Relaxed structures from a DFT study of SiPh(OMe)3 adsorbed on hydroxylated α-Al2O3(0001), with 15.3 bridging OH per nm²

They can include metastable forms and reference structures, such as a clean host or a free molecule. Learned potentials proposed many of the starting structures, and made any amorphous part.

The free adsorbate (C9H14O3Si), relaxed in r2SCAN+rVV10:
27
C9H14O3Si
Si -0.55 -0.494 0.62
C 2.119 0.312 0.028
C 3.082 1.056 -0.64
C 2.706 1.949 -1.637
C 1.364 2.093 -1.967
C 0.403 1.345 -1.299
C 0.761 0.443 -0.288
H 2.419 -0.387 0.801
H 4.129 0.939 -0.386
H 3.458 2.529 -2.158
H 1.067 2.786 -2.746
H -0.643 1.457 -1.572
C -1.551 -1.672 -1.572
O -1.764 -0.896 -0.402
H -0.819 -1.2 -2.235
H -1.196 -2.675 -1.32
H -2.501 -1.757 -2.099
C -0.495 -2.648 2.208
O 0.172 -1.784 1.296
H 0.168 -3.485 2.423
H -1.424 -3.034 1.779
H -0.728 -2.124 3.137
C -2.069 1.496 1.589
O -1.26 0.353 1.816
H -1.487 2.303 1.132
H -2.915 1.255 0.941
H -2.445 1.84 2.552

A slab (Al49C9H35O87Si), relaxed in r2SCAN+rVV10 with the first 35 atoms held:
181
Lattice="12.5758 0 0 -6.2879 10.891 0 0 0 31" pbc="T T F"
Al 0.001 0 5
Al 8.085 1.556 5
Al 3.594 3.112 5
Al -0.897 4.668 5
Al 7.187 6.224 5
Al 2.696 7.78 5
Al -1.796 9.335 5
O 11.002 0.59 5.137
O 1.299 1.069 5.137
O 3.871 1.453 5.137
O 6.511 2.146 5.137
O 9.383 2.625 5.137
O -0.621 3.009 5.137
O 2.019 3.702 5.137
O 4.892 4.181 5.137
O 7.464 4.565 5.137
O -2.472 5.258 5.137
O 0.401 5.737 5.137
O 2.972 6.121 5.137
O 5.612 6.814 5.137
O -4.091 7.293 5.137
O -1.519 7.677 5.137
O 1.121 8.369 5.137
O 3.994 8.848 5.137
O 6.565 9.233 5.137
O -3.37 9.925 5.137
O -0.498 10.404 5.137
O 2.074 10.789 5.137
Al 5.391 1.038 6.002
Al 0.899 2.594 6.002
Al 8.984 4.149 6.002
Al 4.492 5.705 6.002
Al 0.001 7.261 6.002
Al -4.49 8.817 6.002
Al 3.594 10.373 6.002
Al 2.696 0.519 6.281
Al 10.78 2.075 6.281
Al 6.289 3.631 6.281
Al 1.797 5.187 6.281
Al -2.694 6.742 6.28
Al 5.39 8.299 6.281
Al 0.899 9.854 6.281
O 4.276 0.066 7.282
O 6.789 0.559 7.281
O 9.598 0.933 7.281
O -0.216 1.621 7.28
O 2.298 2.115 7.278
O 5.107 2.489 7.28
O 7.868 3.176 7.282
O 10.381 3.67 7.276
O 0.615 4.044 7.278
O 3.377 4.733 7.281
O 5.89 5.227 7.28
O 8.698 5.6 7.278
O -1.115 6.289 7.276
O 1.4 6.783 7.276
O 4.208 7.157 7.281
O 6.968 7.845 7.281
O -3.095 8.34 7.276
O -0.283 8.713 7.278
O 2.48 9.402 7.28
O 4.992 9.895 7.279
O -4.775 10.269 7.279
Al 0.001 0 8.149
Al -0.899 4.668 8.148
Al 8.086 1.554 8.154
Al 3.595 3.11 8.15
Al 7.188 6.223 8.153
Al 2.694 7.779 8.15
Al -1.796 9.332 8.153
Al 5.389 1.035 8.613
Al 0.895 2.597 8.61
Al 8.98 4.149 8.611
Al 4.489 5.707 8.612
Al -0.003 7.265 8.611
Al -4.493 8.817 8.61
Al 3.589 10.374 8.612
O -1.531 7.898 9.448
O 8.361 0.12 9.469
O 11.185 0.478 9.47
O 1.112 0.968 9.467
O 3.872 1.678 9.466
O 6.693 2.033 9.473
O 9.195 2.52 9.468
O -0.626 3.231 9.459
O 2.205 3.589 9.467
O 4.707 4.079 9.469
O 7.462 4.787 9.466
O -2.29 5.145 9.461
O 0.212 5.633 9.458
O 2.971 6.344 9.466
O 5.795 6.699 9.474
O 8.293 7.185 9.461
O 1.311 8.259 9.462
O 3.81 8.745 9.468
O 6.566 9.458 9.467
O -3.19 9.817 9.468
O -0.687 10.296 9.471
Al 2.697 0.519 10.379
Al 10.78 2.076 10.388
Al 6.291 3.631 10.386
Al 1.792 5.187 10.385
Al -2.696 6.742 10.382
Al 5.391 8.296 10.383
Al 0.898 9.851 10.397
Al 12.553 0.023 10.718
Al 8.063 1.574 10.728
Al 3.571 3.139 10.721
Al -0.923 4.689 10.716
Al 7.174 6.242 10.728
Al 2.673 7.799 10.72
Al -1.817 9.345 10.728
O 0.621 4.211 11.547
O -0.27 8.886 11.538
O 6.933 0.448 11.609
H 4.84 0.588 11.632
O 9.605 1.099 11.574
O -0.422 1.542 11.632
O 2.459 1.999 11.624
O 5.111 2.663 11.576
O 7.667 3.1 11.633
O -2.045 3.556 11.606
H 8.42 3.716 11.644
O 3.168 4.659 11.631
O 6.052 5.111 11.625
O 8.713 5.775 11.576
O -1.32 6.215 11.613
O 1.534 6.675 11.6
H -0.557 6.816 11.613
O 4.214 7.323 11.574
O 6.769 7.772 11.627
O -2.96 8.229 11.582
H 7.529 8.382 11.624
O 2.276 9.318 11.635
O 5.146 9.778 11.616
O -4.772 10.447 11.582
O -2.216 10.88 11.629
H 0.321 2.169 11.651
H 3.915 5.282 11.651
H 3.026 9.936 11.657
H 7.293 0.122 12.437
H 2.918 1.69 12.409
H -1.64 3.302 12.44
H 6.487 4.809 12.427
H 1.882 6.375 12.442
H 5.57 9.483 12.425
H 9.767 1.388 12.472
H 5.275 2.961 12.47
H 0.793 4.417 12.467
H 8.94 6.015 12.479
H 4.358 7.619 12.472
H -2.687 7.917 12.451
H -0.078 8.795 12.472
H -4.641 10.794 12.464
H -1.577 10.206 13.783
H 7.565 7.555 13.879
O -3.06 7.047 14.24
O -0.706 8.44 14.444
H 1.463 2.393 14.636
C -4.233 7.79 14.606
H -4.035 8.866 14.565
H -1 2.279 14.703
C -0.506 3.244 14.745
C 0.884 3.306 14.712
C 1.525 4.539 14.746
H 2.606 4.589 14.691
C -1.048 9.816 14.657
H -2.337 4.357 14.81
C -1.253 4.414 14.807
C -0.626 5.666 14.833
C 0.773 5.709 14.808
H 1.276 6.672 14.819
H -0.122 10.376 14.794
Si -1.623 7.205 15.007
H 8.028 7.522 15.615
H -1.666 9.935 15.553
O -2.038 7.518 16.563
H -0.381 8.543 17.308
C -1.049 7.714 17.564
H -0.448 6.81 17.704
H -1.557 7.948 18.499

A slab (Al49C9H35O87Si), relaxed in r2SCAN+rVV10 with the first 35 atoms held:
181
Lattice="12.5758 0 0 -6.2879 10.891 0 0 0 31" pbc="T T F"
Al 0.001 0 5
Al 8.085 1.556 5
Al 3.594 3.112 5
Al -0.897 4.668 5
Al 7.187 6.224 5
Al 2.696 7.78 5
Al -1.796 9.335 5
O 11.002 0.59 5.137
O 1.299 1.069 5.137
O 3.871 1.453 5.137
O 6.511 2.146 5.137
O 9.383 2.625 5.137
O -0.621 3.009 5.137
O 2.019 3.702 5.137
O 4.892 4.181 5.137
O 7.464 4.565 5.137
O -2.472 5.258 5.137
O 0.401 5.737 5.137
O 2.972 6.121 5.137
O 5.612 6.814 5.137
O -4.091 7.293 5.137
O -1.519 7.677 5.137
O 1.121 8.369 5.137
O 3.994 8.848 5.137
O 6.565 9.233 5.137
O -3.37 9.925 5.137
O -0.498 10.404 5.137
O 2.074 10.789 5.137
Al 5.391 1.038 6.002
Al 0.899 2.594 6.002
Al 8.984 4.149 6.002
Al 4.492 5.705 6.002
Al 0.001 7.261 6.002
Al -4.49 8.817 6.002
Al 3.594 10.373 6.002
Al 2.696 0.52 6.281
Al 10.78 2.075 6.281
Al 6.288 3.631 6.281
Al 1.797 5.186 6.28
Al -2.694 6.742 6.282
Al 5.391 8.298 6.281
Al 0.899 9.854 6.28
O 4.275 0.064 7.281
O 6.789 0.559 7.278
O 9.598 0.933 7.279
O -0.217 1.621 7.28
O 2.296 2.114 7.275
O 5.106 2.488 7.278
O 7.868 3.178 7.282
O 10.381 3.672 7.279
O 0.613 4.045 7.276
O 3.378 4.734 7.276
O 5.892 5.228 7.278
O 8.699 5.601 7.282
O -1.116 6.29 7.281
O 1.398 6.783 7.277
O 4.21 7.157 7.278
O 6.971 7.845 7.283
O -3.092 8.338 7.281
O -0.284 8.713 7.279
O 2.48 9.401 7.28
O 4.993 9.894 7.28
O -4.774 10.267 7.28
Al 8.085 1.555 8.15
Al 3.592 3.112 8.149
Al 2.698 7.777 8.149
Al -1.795 9.335 8.15
Al 0.004 -0.001 8.151
Al -0.897 4.666 8.151
Al 7.186 6.222 8.155
Al 5.385 1.041 8.612
Al 0.897 2.593 8.61
Al 8.978 4.152 8.614
Al 4.49 5.704 8.612
Al -0.002 7.261 8.61
Al -4.493 8.817 8.614
Al 3.593 10.372 8.61
O 8.364 0.121 9.464
O 11.185 0.477 9.469
O 1.109 0.961 9.463
O 3.863 1.673 9.459
O 6.695 2.031 9.473
O 9.198 2.521 9.467
O -0.624 3.231 9.461
O 2.203 3.592 9.454
O 4.705 4.074 9.459
O 7.46 4.787 9.471
O -2.29 5.146 9.474
O 0.21 5.631 9.461
O 2.969 6.345 9.456
O 5.797 6.701 9.47
O 8.299 7.189 9.472
O -1.518 7.902 9.467
O 1.304 8.261 9.465
O 3.807 8.744 9.468
O 6.565 9.454 9.469
O -3.189 9.813 9.476
O -0.682 10.302 9.465
Al 2.693 0.522 10.397
Al 10.783 2.075 10.382
Al 6.279 3.626 10.399
Al 1.798 5.181 10.381
Al -2.693 6.743 10.387
Al 5.39 8.294 10.388
Al 0.903 9.854 10.378
Al 12.552 0.018 10.72
Al 8.066 1.579 10.719
Al 3.569 3.126 10.718
Al -0.917 4.689 10.723
Al 7.163 6.238 10.729
Al 2.671 7.793 10.719
Al -1.815 9.36 10.718
O 6.959 0.438 11.625
H 4.804 0.637 11.643
O 9.608 1.101 11.57
O -0.417 1.543 11.629
O 2.429 2.004 11.585
H 0.342 2.154 11.63
O 5.108 2.657 11.562
O 7.669 3.1 11.63
O -2.036 3.553 11.62
H 8.414 3.724 11.646
O 0.623 4.21 11.558
O 3.165 4.648 11.615
O 6.029 5.112 11.608
O 8.709 5.769 11.574
O -1.316 6.212 11.635
O 1.536 6.666 11.583
H -0.551 6.814 11.647
O 4.213 7.319 11.562
O 6.763 7.762 11.638
O -2.931 8.226 11.624
O -0.275 8.887 11.577
O 2.277 9.316 11.634
O 5.141 9.776 11.615
H 3.04 9.92 11.646
O -4.775 10.44 11.588
O -2.211 10.882 11.623
H 3.916 5.264 11.651
H 7.515 8.377 11.663
H 7.421 0.118 12.404
H -1.601 3.25 12.421
H 1.877 6.401 12.441
H -2.497 7.909 12.42
H 5.553 9.478 12.429
H 9.781 1.384 12.467
H 2.698 1.806 12.49
H 5.212 2.911 12.485
H 0.817 4.455 12.464
H 6.347 4.822 12.466
H 8.862 6.04 12.478
H 4.372 7.548 12.476
H -0.119 9.212 12.463
H -4.644 10.784 12.473
H 7.185 2.366 13.848
H -2.651 10.553 13.849
H 6.113 1.067 14.402
O 5.326 3.002 14.402
O 3.014 1.529 14.455
C 6.428 2.099 14.585
H -0.4 5.256 14.636
C 3.212 0.139 14.735
C 0.676 5.336 14.744
H 0.671 7.483 14.672
H 0.987 3.213 14.79
C 1.46 4.19 14.831
C 1.278 6.59 14.764
C 2.854 4.277 14.934
C 2.662 6.694 14.867
H 3.128 7.673 14.867
C 3.441 5.546 14.951
H 4.521 5.637 15.011
H -4.048 10.584 14.961
Si 3.878 2.755 15.115
H 6.817 2.187 15.601
H -2.418 10.889 15.597
O 4.232 2.376 16.669
H 2.557 1.335 17.349
C 3.211 2.165 17.634
H 2.6 3.064 17.762
H 3.688 1.925 18.584

A slab (Al49C9H35O87Si), relaxed in r2SCAN+rVV10 with the first 35 atoms held:
181
Lattice="12.5758 0 0 -6.2879 10.891 0 0 0 31" pbc="T T F"
Al 0.001 0 5
Al 8.085 1.556 5
Al 3.594 3.112 5
Al -0.897 4.668 5
Al 7.187 6.224 5
Al 2.696 7.78 5
Al -1.796 9.335 5
O 11.002 0.59 5.137
O 1.299 1.069 5.137
O 3.871 1.453 5.137
O 6.511 2.146 5.137
O 9.383 2.625 5.137
O -0.621 3.009 5.137
O 2.019 3.702 5.137
O 4.892 4.181 5.137
O 7.464 4.565 5.137
O -2.472 5.258 5.137
O 0.401 5.737 5.137
O 2.972 6.121 5.137
O 5.612 6.814 5.137
O -4.091 7.293 5.137
O -1.519 7.677 5.137
O 1.121 8.369 5.137
O 3.994 8.848 5.137
O 6.565 9.233 5.137
O -3.37 9.925 5.137
O -0.498 10.404 5.137
O 2.074 10.789 5.137
Al 5.391 1.038 6.002
Al 0.899 2.594 6.002
Al 8.984 4.149 6.002
Al 4.492 5.705 6.002
Al 0.001 7.261 6.002
Al -4.49 8.817 6.002
Al 3.594 10.373 6.002
Al 2.696 0.519 6.281
Al 10.78 2.075 6.281
Al 6.289 3.632 6.281
Al 1.797 5.187 6.281
Al -2.694 6.742 6.282
Al 5.39 8.298 6.281
Al 0.899 9.854 6.281
O 4.276 0.065 7.281
O 6.789 0.559 7.279
O 9.598 0.933 7.28
O -0.216 1.62 7.281
O 2.297 2.114 7.275
O 5.107 2.488 7.278
O 7.868 3.177 7.282
O 10.381 3.671 7.279
O 0.613 4.045 7.277
O 3.377 4.734 7.276
O 5.891 5.227 7.276
O 8.7 5.601 7.28
O -1.115 6.289 7.282
O 1.398 6.783 7.278
O 4.208 7.157 7.279
O 6.971 7.845 7.281
O -3.092 8.339 7.28
O -0.283 8.713 7.28
O 2.478 9.401 7.281
O 4.993 9.894 7.279
O -4.774 10.268 7.28
Al 3.593 3.112 8.144
Al 8.086 1.555 8.151
Al -0.897 4.666 8.154
Al 7.187 6.222 8.151
Al 2.696 7.777 8.153
Al -1.794 9.334 8.152
Al -6.286 10.89 8.151
Al 5.386 1.04 8.611
Al 0.896 2.594 8.61
Al 8.98 4.152 8.612
Al 4.488 5.707 8.611
Al -0.001 7.261 8.612
Al -4.492 8.818 8.613
Al 3.59 10.372 8.611
O 8.362 0.122 9.466
O 11.184 0.475 9.47
O 1.112 0.964 9.468
O 3.865 1.674 9.458
O 6.693 2.034 9.473
O 9.195 2.522 9.467
O -0.625 3.23 9.461
O 2.205 3.593 9.455
O 4.706 4.077 9.459
O 7.462 4.788 9.466
O -2.288 5.144 9.473
O 0.211 5.631 9.466
O 2.967 6.342 9.459
O 5.799 6.701 9.464
O 8.301 7.189 9.468
O -1.519 7.902 9.465
O 1.304 8.258 9.47
O 3.805 8.743 9.465
O 6.565 9.455 9.466
O -3.187 9.814 9.474
O -0.683 10.302 9.468
Al 2.696 0.521 10.396
Al 10.779 2.073 10.379
Al 6.284 3.63 10.394
Al 1.795 5.183 10.39
Al -2.69 6.741 10.385
Al 5.387 8.293 10.385
Al 0.902 9.852 10.385
Al 12.554 0.014 10.721
Al 8.061 1.579 10.723
Al 3.568 3.131 10.705
Al -0.913 4.688 10.731
Al 7.166 6.244 10.722
Al 2.674 7.793 10.726
Al -1.817 9.358 10.723
O 4.22 7.317 11.549
O 6.945 0.442 11.62
H 4.816 0.618 11.642
O 9.604 1.104 11.575
O -0.412 1.546 11.619
O 2.438 2.006 11.597
H 0.341 2.163 11.586
O 5.107 2.66 11.558
O 7.665 3.1 11.635
O -2.037 3.551 11.619
H 8.416 3.717 11.648
O 0.627 4.212 11.558
O 3.17 4.646 11.626
O 6.039 5.113 11.608
O 8.707 5.767 11.571
O -1.321 6.211 11.632
O 1.545 6.665 11.604
O 6.768 7.767 11.629
O -2.936 8.223 11.619
H 7.52 8.383 11.645
O -0.276 8.882 11.572
O 2.275 9.32 11.633
O 5.14 9.778 11.612
O -4.769 10.435 11.577
O -2.215 10.88 11.634
H 3.918 5.268 11.654
H -0.557 6.814 11.654
H 3.036 9.925 11.652
H 7.376 0.142 12.424
H -1.609 3.257 12.427
H 6.429 4.815 12.433
H 1.911 6.379 12.445
H -2.511 7.92 12.425
H 5.532 9.454 12.426
H 9.751 1.417 12.468
H 2.82 1.838 12.464
H 5.147 2.952 12.47
H 0.865 4.357 12.479
H 8.876 6.042 12.472
H 4.385 7.522 12.471
H -0.112 9.165 12.471
H -4.593 10.727 12.471
H 0.408 2.202 13.778
H 4.592 0.822 14.075
O 3.791 2.697 14.184
O 1.381 3.932 14.39
C 0.432 2.89 14.625
H -0.552 3.352 14.736
H 6.593 7.199 14.722
H 2.624 8.815 14.718
H 5.075 9.155 14.743
C 4.594 1.666 14.766
H 5.668 4.915 14.781
C 3.609 5.552 14.79
C 4.992 5.766 14.78
H 1.69 6.533 14.781
C 2.767 6.672 14.781
C 5.52 7.051 14.76
C 3.289 7.961 14.76
C 4.667 8.15 14.758
H 5.621 2.021 14.89
Si 2.917 3.846 14.943
H 0.666 2.34 15.542
H 4.2 1.363 15.737
O 2.908 3.358 16.511
H 1.206 4.24 17.329
C 2.278 4.127 17.525
H 2.726 5.122 17.601
H 2.408 3.607 18.474

A slab (Al49C9H35O87Si), relaxed in r2SCAN+rVV10 with the first 35 atoms held:
181
Lattice="12.5758 0 0 -6.2879 10.891 0 0 0 31" pbc="T T F"
Al 0.001 0 5
Al 8.085 1.556 5
Al 3.594 3.112 5
Al -0.897 4.668 5
Al 7.187 6.224 5
Al 2.696 7.78 5
Al -1.796 9.335 5
O 11.002 0.59 5.137
O 1.299 1.069 5.137
O 3.871 1.453 5.137
O 6.511 2.146 5.137
O 9.383 2.625 5.137
O -0.621 3.009 5.137
O 2.019 3.702 5.137
O 4.892 4.181 5.137
O 7.464 4.565 5.137
O -2.472 5.258 5.137
O 0.401 5.737 5.137
O 2.972 6.121 5.137
O 5.612 6.814 5.137
O -4.091 7.293 5.137
O -1.519 7.677 5.137
O 1.121 8.369 5.137
O 3.994 8.848 5.137
O 6.565 9.233 5.137
O -3.37 9.925 5.137
O -0.498 10.404 5.137
O 2.074 10.789 5.137
Al 5.391 1.038 6.002
Al 0.899 2.594 6.002
Al 8.984 4.149 6.002
Al 4.492 5.705 6.002
Al 0.001 7.261 6.002
Al -4.49 8.817 6.002
Al 3.594 10.373 6.002
Al 2.695 0.52 6.281
Al 10.78 2.075 6.281
Al 6.288 3.631 6.281
Al 1.798 5.186 6.281
Al -2.694 6.742 6.281
Al 5.391 8.298 6.281
Al 0.899 9.854 6.28
O 4.276 0.065 7.28
O 6.789 0.559 7.278
O 9.598 0.933 7.279
O -0.216 1.62 7.28
O 2.297 2.114 7.276
O 5.107 2.488 7.278
O 7.869 3.177 7.281
O 10.381 3.672 7.278
O 0.614 4.045 7.277
O 3.377 4.733 7.276
O 5.891 5.227 7.277
O 8.7 5.601 7.281
O -1.116 6.289 7.282
O 1.397 6.783 7.277
O 4.209 7.157 7.278
O 6.971 7.845 7.282
O -3.092 8.338 7.28
O -0.284 8.712 7.28
O 2.479 9.4 7.282
O 4.992 9.893 7.28
O -4.774 10.267 7.281
Al 8.086 1.555 8.149
Al 3.593 3.111 8.149
Al -1.795 9.334 8.15
Al -0.896 4.665 8.152
Al 7.187 6.222 8.152
Al 2.697 7.775 8.151
Al -6.286 10.889 8.152
Al 5.386 1.041 8.61
Al 0.897 2.594 8.611
Al 8.981 4.152 8.612
Al 4.488 5.706 8.612
Al -0.002 7.26 8.611
Al -4.494 8.817 8.613
Al 3.592 10.37 8.611
O 8.363 0.121 9.464
O 11.185 0.476 9.47
O 1.111 0.964 9.468
O 3.866 1.673 9.459
O 6.697 2.033 9.467
O 9.198 2.522 9.466
O -0.627 3.229 9.456
O 2.207 3.588 9.458
O 4.705 4.075 9.459
O 7.463 4.788 9.466
O -2.289 5.144 9.476
O 0.21 5.631 9.464
O 2.965 6.342 9.455
O 5.799 6.703 9.466
O 8.301 7.189 9.47
O -1.518 7.901 9.468
O 1.301 8.259 9.47
O 3.806 8.74 9.469
O 6.564 9.454 9.469
O -3.186 9.812 9.472
O -0.683 10.303 9.467
Al 2.696 0.519 10.389
Al 10.782 2.074 10.38
Al 6.285 3.63 10.386
Al 1.794 5.181 10.391
Al -2.691 6.74 10.387
Al 5.389 8.294 10.395
Al 0.901 9.854 10.379
Al 12.554 0.018 10.725
Al 8.064 1.582 10.719
Al 3.571 3.132 10.717
Al -0.91 4.683 10.726
Al 7.165 6.242 10.723
Al 2.67 7.789 10.721
Al -1.817 9.357 10.719
O 5.115 2.652 11.548
O 0.629 4.205 11.544
O 6.952 0.442 11.624
O 9.605 1.104 11.571
O -0.419 1.544 11.629
O 2.449 1.999 11.608
H 0.334 2.161 11.635
O 7.663 3.1 11.63
O -2.033 3.552 11.623
O 3.169 4.65 11.623
O 6.03 5.114 11.598
H 3.924 5.262 11.648
O 8.706 5.768 11.578
O -1.313 6.21 11.635
O 1.548 6.665 11.607
H -0.547 6.811 11.648
O 4.214 7.321 11.554
O 6.765 7.761 11.637
O -2.934 8.22 11.619
O -0.276 8.889 11.582
O 2.282 9.326 11.624
O 5.138 9.78 11.611
H 3.047 9.927 11.627
O -4.768 10.434 11.574
O -2.217 10.875 11.634
H 4.814 0.612 11.651
H 8.409 3.722 11.653
H 7.514 8.381 11.657
H 7.41 0.131 12.408
H 2.851 1.747 12.443
H -1.594 3.241 12.419
H 6.37 4.815 12.444
H 1.948 6.372 12.433
H -2.508 7.925 12.427
H 5.515 9.476 12.439
H 9.77 1.398 12.466
H 5.288 2.859 12.467
H 0.849 4.34 12.473
H 8.848 6.073 12.474
H 4.365 7.43 12.492
H -0.146 9.232 12.465
H -4.607 10.723 12.472
H 2.246 8.495 13.81
H -0.893 5.317 13.907
O 0.974 4.559 14.337
O 2.778 6.596 14.379
H 0.91 7.54 14.465
H 6.646 1.442 14.623
C 1.975 7.77 14.578
H 4.305 0.626 14.717
C 5.826 2.144 14.709
C 6.089 3.51 14.729
H 7.114 3.86 14.666
C -0.388 4.779 14.714
C 4.513 1.688 14.763
C 3.467 2.601 14.842
C 5.039 4.42 14.798
H 5.251 5.485 14.785
H 2.443 2.242 14.876
H -0.865 3.807 14.857
C 3.711 3.981 14.853
Si 2.312 5.167 15.037
H -0.452 5.341 15.647
H 2.147 8.181 15.576
O 1.893 5.41 16.603
H 3.361 6.763 17.215
C 2.842 5.862 17.559
H 3.587 5.088 17.764
H 2.311 6.094 18.482

A slab (Al49C9H35O87Si), relaxed in r2SCAN+rVV10 with the first 35 atoms held:
181
Lattice="12.5758 0 0 -6.2879 10.891 0 0 0 31" pbc="T T F"
Al 0.001 0 5
Al 8.085 1.556 5
Al 3.594 3.112 5
Al -0.897 4.668 5
Al 7.187 6.224 5
Al 2.696 7.78 5
Al -1.796 9.335 5
O 11.002 0.59 5.137
O 1.299 1.069 5.137
O 3.871 1.453 5.137
O 6.511 2.146 5.137
O 9.383 2.625 5.137
O -0.621 3.009 5.137
O 2.019 3.702 5.137
O 4.892 4.181 5.137
O 7.464 4.565 5.137
O -2.472 5.258 5.137
O 0.401 5.737 5.137
O 2.972 6.121 5.137
O 5.612 6.814 5.137
O -4.091 7.293 5.137
O -1.519 7.677 5.137
O 1.121 8.369 5.137
O 3.994 8.848 5.137
O 6.565 9.233 5.137
O -3.37 9.925 5.137
O -0.498 10.404 5.137
O 2.074 10.789 5.137
Al 5.391 1.038 6.002
Al 0.899 2.594 6.002
Al 8.984 4.149 6.002
Al 4.492 5.705 6.002
Al 0.001 7.261 6.002
Al -4.49 8.817 6.002
Al 3.594 10.373 6.002
Al 2.696 0.519 6.281
Al 10.779 2.075 6.28
Al 6.289 3.631 6.281
Al 1.798 5.187 6.281
Al -2.694 6.743 6.281
Al 5.39 8.299 6.281
Al 0.899 9.854 6.281
O 4.274 0.066 7.282
O 6.787 0.56 7.278
O 9.596 0.933 7.275
O -0.213 1.624 7.274
O 2.299 2.117 7.278
O 5.107 2.49 7.28
O 7.867 3.178 7.281
O 10.382 3.671 7.278
O 0.617 4.046 7.28
O 3.377 4.733 7.283
O 5.891 5.228 7.281
O 8.699 5.601 7.28
O -1.114 6.289 7.282
O 1.4 6.782 7.28
O 4.208 7.155 7.28
O 6.97 7.845 7.282
O -3.092 8.338 7.279
O -0.284 8.712 7.28
O 2.478 9.399 7.279
O 4.992 9.892 7.273
O -4.775 10.268 7.279
Al 12.574 0.001 8.143
Al 8.086 1.553 8.153
Al 3.596 3.111 8.151
Al -0.896 4.666 8.152
Al 7.187 6.223 8.153
Al 2.697 7.779 8.152
Al -1.795 9.334 8.151
Al 5.39 1.039 8.612
Al 0.897 2.595 8.608
Al 8.979 4.15 8.61
Al 4.49 5.709 8.615
Al -0.002 7.26 8.612
Al -4.497 8.819 8.612
Al 3.592 10.373 8.611
O 11.194 0.487 9.437
O 8.355 0.118 9.454
O 1.119 0.965 9.46
O 3.871 1.678 9.464
O 6.695 2.032 9.474
O 9.192 2.52 9.463
O -0.622 3.234 9.461
O 2.202 3.589 9.476
O 4.707 4.077 9.47
O 7.463 4.79 9.466
O -2.29 5.145 9.469
O 0.214 5.632 9.469
O 2.972 6.342 9.472
O 5.794 6.704 9.477
O 8.299 7.19 9.468
O -1.521 7.9 9.465
O 1.303 8.255 9.469
O 3.805 8.74 9.464
O 6.562 9.455 9.465
O -3.187 9.812 9.471
O -0.685 10.3 9.468
Al 2.697 0.517 10.385
Al 10.773 2.069 10.377
Al 6.294 3.629 10.387
Al 1.796 5.185 10.392
Al -2.693 6.741 10.386
Al 5.388 8.303 10.41
Al 0.9 9.853 10.383
Al 12.554 0.017 10.704
Al 8.072 1.572 10.731
Al 3.577 3.131 10.721
Al -0.924 4.683 10.724
Al 7.164 6.249 10.725
Al 2.673 7.799 10.722
Al -1.818 9.355 10.723
O 9.618 1.103 11.536
O 6.95 0.441 11.623
O -0.41 1.551 11.597
O 2.459 1.997 11.617
H 0.331 2.18 11.556
O 5.118 2.655 11.571
O 7.668 3.101 11.633
O -2.048 3.553 11.606
H 8.429 3.708 11.639
O 0.619 4.212 11.576
O 3.175 4.651 11.639
O 6.043 5.111 11.616
O 8.706 5.769 11.571
O -1.32 6.208 11.631
O 1.548 6.666 11.615
H -0.565 6.821 11.649
O 4.21 7.331 11.588
O 6.764 7.768 11.636
O -2.937 8.221 11.618
H 7.502 8.401 11.648
O -0.275 8.881 11.57
O 2.276 9.325 11.624
O 5.113 9.804 11.564
H 3.035 9.934 11.609
O -4.772 10.439 11.566
O -2.217 10.877 11.63
H 4.826 0.599 11.65
H 3.927 5.268 11.658
H 7.375 0.138 12.43
H 2.874 1.687 12.426
H -1.68 3.226 12.431
H 6.456 4.818 12.431
H 1.948 6.384 12.442
H -2.517 7.926 12.43
H 9.876 1.129 12.464
H 5.283 2.916 12.476
H 0.74 4.5 12.482
H 8.876 6.044 12.471
H 4.373 7.643 12.478
H -0.113 9.16 12.471
H 5.306 9.731 12.506
H -4.635 10.715 12.472
H 0.68 2.104 13.492
H 8.765 2.599 13.911
H 2.48 3.741 13.864
H 7.006 8.723 13.984
O 10.239 1.231 14.286
O 5.689 10.246 14.334
C 0.923 2.406 14.505
C 9.456 2.349 14.717
C 1.939 3.333 14.715
C 6.814 9.469 14.756
H 10.094 3.214 14.924
H -4.876 10.101 14.881
Si 11.449 0.632 15.217
C 0.205 1.859 15.579
H 8.893 2.101 15.622
H 6.606 8.969 15.707
C 2.25 3.726 16.014
H 3.041 4.447 16.186
H 2.658 10.395 16.186
H 3.861 9.107 16.39
O 10.871 0.149 16.667
C 3.535 10.083 16.761
C 0.536 2.266 16.877
C 1.551 3.192 17.091
H -0.003 1.852 17.721
H 3.256 9.989 17.811
H 1.799 3.495 18.102

The free adsorbate (C9H14O3Si), relaxed in r2SCAN+rVV10:
27
C9H14O3Si
Si -0.459 0.568 -0.148
C 1.914 -0.962 -0.448
C 2.639 -2.143 -0.554
C 1.978 -3.365 -0.577
C 0.591 -3.404 -0.497
C -0.131 -2.223 -0.39
C 0.517 -0.982 -0.364
H 2.434 -0.011 -0.443
H 3.72 -2.11 -0.622
H 2.543 -4.286 -0.662
H 0.073 -4.356 -0.522
H -1.214 -2.262 -0.337
C 0.011 0.98 2.45
O -0.932 0.834 1.4
H 0.587 0.06 2.592
H 0.708 1.8 2.248
H -0.533 1.199 3.368
C 0.118 3.139 -0.608
O 0.527 1.781 -0.629
H 1.006 3.766 -0.691
H -0.403 3.389 0.323
H -0.543 3.356 -1.451
C -3.079 1.075 -0.667
O -1.841 0.464 -0.995
H -3.294 0.985 0.4
H -3.075 2.134 -0.939
H -3.862 0.574 -1.236
